Relaxed surfaces of TiTa2B2 (P4/mbm)

Miller indices refer to the conventional cell with roughly a = 6.1 Å, c = 3.3 Å. A slab's termination, or an adsorbate's site, needn't be the most stable one. Unless it was free, the lattice is the bulk crystal's, which may come from another functional.

A (001) slab (12 B, 12 Ta and 6 Ti atoms), relaxed in r2SCAN with the first 14 atoms held:
30
Lattice="6.1123 0 0 0 6.1123 0 0 0 23.0331" pbc="T T F"
Ta 1.976 1.081 6.286
Ta 5.032 1.976 6.286
Ta 1.081 4.137 6.286
Ta 4.137 5.032 6.286
Ti 0 0 7.846
B 3.726 0.67 7.82
B 0.67 2.386 7.82
Ti 3.056 3.056 7.846
B 5.442 3.726 7.82
B 2.386 5.442 7.82
Ta 1.965 1.091 9.453
Ta 5.021 1.965 9.453
Ta 1.091 4.148 9.453
Ta 4.148 5.021 9.453
Ti 0 0 11.093
B 3.711 0.655 11.086
B 0.655 2.402 11.086
Ti 3.056 3.056 11.093
B 5.458 3.711 11.086
B 2.402 5.458 11.086
Ta 1.932 1.124 12.72
Ta 4.989 1.932 12.72
Ta 1.124 4.18 12.72
Ta 4.18 4.989 12.72
B 3.659 0.603 14.191
B 0.603 2.453 14.191
B 5.51 3.659 14.191
B 2.453 5.51 14.191
Ti 0 0 14.458
Ti 3.056 3.056 14.458

A (001) slab with H added as an adsorbate (12 B, 1 H, 12 Ta and 6 Ti atoms), relaxed in r2SCAN with the first 16 atoms held:
31
Lattice="6.1123 0 0 0 6.1123 0 0 0 23.0331" pbc="T T F"
Ti 0 0 6.084
Ti 3.056 3.056 6.084
B 3.658 0.602 6.351
B 0.602 2.454 6.351
B 5.51 3.658 6.351
B 2.454 5.51 6.351
Ta 1.932 1.124 7.822
Ta 4.988 1.932 7.822
Ta 1.124 4.18 7.822
Ta 4.18 4.988 7.822
Ti 0 0 9.453
B 3.713 0.657 9.453
B 0.657 2.399 9.453
Ti 3.056 3.056 9.453
B 5.455 3.713 9.453
B 2.399 5.455 9.453
Ta 1.961 1.092 11.093
Ta 5.017 1.961 11.085
Ta 1.098 4.154 11.086
Ta 4.148 5.017 11.093
Ti 0.008 0 12.704
B 3.729 0.673 12.698
B 0.662 2.384 12.705
Ti 3.056 3.064 12.704
B 5.44 3.717 12.705
B 2.395 5.451 12.751
Ta 1.993 1.14 14.254
Ta 5.033 1.977 14.261
Ta 1.039 4.094 14.256
Ta 4.195 5.05 14.254
H 3.69 0.634 15.324

A (001) slab with H added as an adsorbate (12 B, 1 H, 12 Ta and 6 Ti atoms), relaxed in r2SCAN with the first 14 atoms held:
31
Lattice="6.1123 0 0 0 6.1123 0 0 0 23.0331" pbc="T T F"
Ta 1.976 1.081 6.286
Ta 5.032 1.976 6.286
Ta 1.081 4.137 6.286
Ta 4.137 5.032 6.286
Ti 0 0 7.846
B 3.726 0.67 7.82
B 0.67 2.386 7.82
Ti 3.056 3.056 7.846
B 5.442 3.726 7.82
B 2.386 5.442 7.82
Ta 1.965 1.091 9.453
Ta 5.021 1.965 9.453
Ta 1.091 4.148 9.453
Ta 4.148 5.021 9.453
B 3.711 0.66 11.092
B 0.658 2.395 11.086
Ti 3.063 3.055 11.095
B 5.456 3.704 11.09
B 2.402 5.46 11.078
Ti 6.108 6.111 11.093
Ta 1.936 1.114 12.677
Ta 1.136 4.166 12.712
Ta 4.171 4.987 12.72
Ta 5.038 1.927 12.777
B 3.63 0.627 14.187
B 5.461 3.709 14.151
B 2.433 5.543 14.188
B 0.64 2.538 14.331
Ti 3.044 3.07 14.461
Ti 6.107 5.975 14.452
H 1.186 2.343 15.436
